Relaxed structures: P4/mmm MnPt(110) on P6/mmm Li3N(10-10)

1 cell of MnPt(110) on 1 of Li3N(10-10), with [001] along [1-210]; the film is strained by −1.1% and −3.6% in the plane and +2.5% along its normal. The learned potential PET-MAD placed the film on the substrate, for up to three pairs of terminations. DFT then relaxed up to 6 Å on each side of the interface, with the rest of the substrate held and the rest of the film rigid, and the same atoms of each slab alone.

The interface (24 Li, 6 Mn, 8 N and 6 Pt atoms), relaxed in r2SCAN+rVV10:
44
Lattice="3.6106 0 0 0 3.8532 0 0 0 50.4" pbc="T T F"
Li 0.003 1.922 7.677
N 1.805 1.925 8.73
Li 1.809 3.852 8.677
Li 3.607 1.924 9.767
Li 1.8 1.928 10.789
Li 0.001 0.002 11.83
N 3.61 1.928 11.829
Li 1.805 1.927 12.855
Li 0 1.927 13.898
Li 1.805 0 14.94
N 1.805 1.927 14.94
Li 0 1.927 15.982
Li 1.805 1.927 17.024
Li 0 0 18.067
N 0 1.927 18.067
Li 1.805 1.927 19.109
Li 0 1.927 20.151
Li 1.805 0 21.194
N 1.805 1.927 21.194
Li 0 1.927 22.236
Li 1.805 1.927 23.278
Li 0 0 24.32
N 0 1.927 24.32
Li 1.805 1.927 25.363
Li 0 1.927 26.405
Li 1.807 0.094 27.271
N 1.807 2.031 27.385
Li 0.006 2.506 28.52
Li 1.812 1.571 29.328
N 0.006 2.299 30.469
Li 0.006 0.409 30.88
Li 1.811 2.643 31.062
Mn 0.006 2.315 32.614
Pt 1.812 0.427 33.021
Mn 0.007 0.438 34.919
Pt 1.813 2.366 34.958
Pt 1.813 0.443 37.008
Mn 0.008 2.369 36.961
Mn 0.008 0.445 39.037
Pt 1.813 2.371 39.037
Pt 1.813 0.445 41.085
Mn 0.008 2.371 41.085
Mn 0.008 0.445 43.134
Pt 1.813 2.371 43.134

The slab of P6/mmm Li3N(10-10) alone (24 Li and 8 N atoms), relaxed in r2SCAN+rVV10:
32
Lattice="3.6106 0 0 0 3.8532 0 0 0 38.4" pbc="T T F"
Li 0.003 1.922 7.244
Li 1.809 3.852 8.244
N 1.805 1.925 8.297
Li 3.607 1.924 9.334
Li 1.8 1.928 10.356
Li 0.001 0.002 11.398
N 3.61 1.928 11.397
Li 1.805 1.927 12.423
Li 0 1.927 13.465
Li 1.805 0 14.507
N 1.805 1.927 14.507
Li 0 1.927 15.55
Li 1.805 1.927 16.592
Li 0 0 17.634
N 0 1.927 17.634
Li 1.805 1.927 18.676
Li 0 1.927 19.719
Li 1.805 0 20.761
N 1.805 1.927 20.761
Li 0 1.927 21.803
Li 1.805 1.927 22.846
Li 0 0 23.888
N 0 1.927 23.888
Li 1.805 1.927 24.93
Li 0 1.927 25.972
N 1.805 1.921 27.007
Li 1.805 3.848 27.007
Li 3.61 1.887 28.048
Li 1.804 1.998 29.076
N 3.61 1.966 30.12
Li 0 0.039 30.196
Li 1.807 1.956 31.167

The strained slab of P4/mmm MnPt(110) alone (6 Mn and 6 Pt atoms), relaxed in r2SCAN+rVV10:
12
Lattice="3.6106 0 0 0 3.8532 0 0 0 24" pbc="T T F"
Mn 0.011 2.446 6.775
Pt 1.816 0.519 6.986
Mn 0.011 0.519 8.915
Pt 1.816 2.446 8.945
Pt 1.816 0.519 10.982
Mn 0.011 2.446 10.974
Mn 0.011 0.519 13.024
Pt 1.816 2.446 13.024
Pt 1.816 0.519 15.073
Mn 0.011 2.446 15.073
Mn 0.011 0.519 17.122
Pt 1.816 2.446 17.122
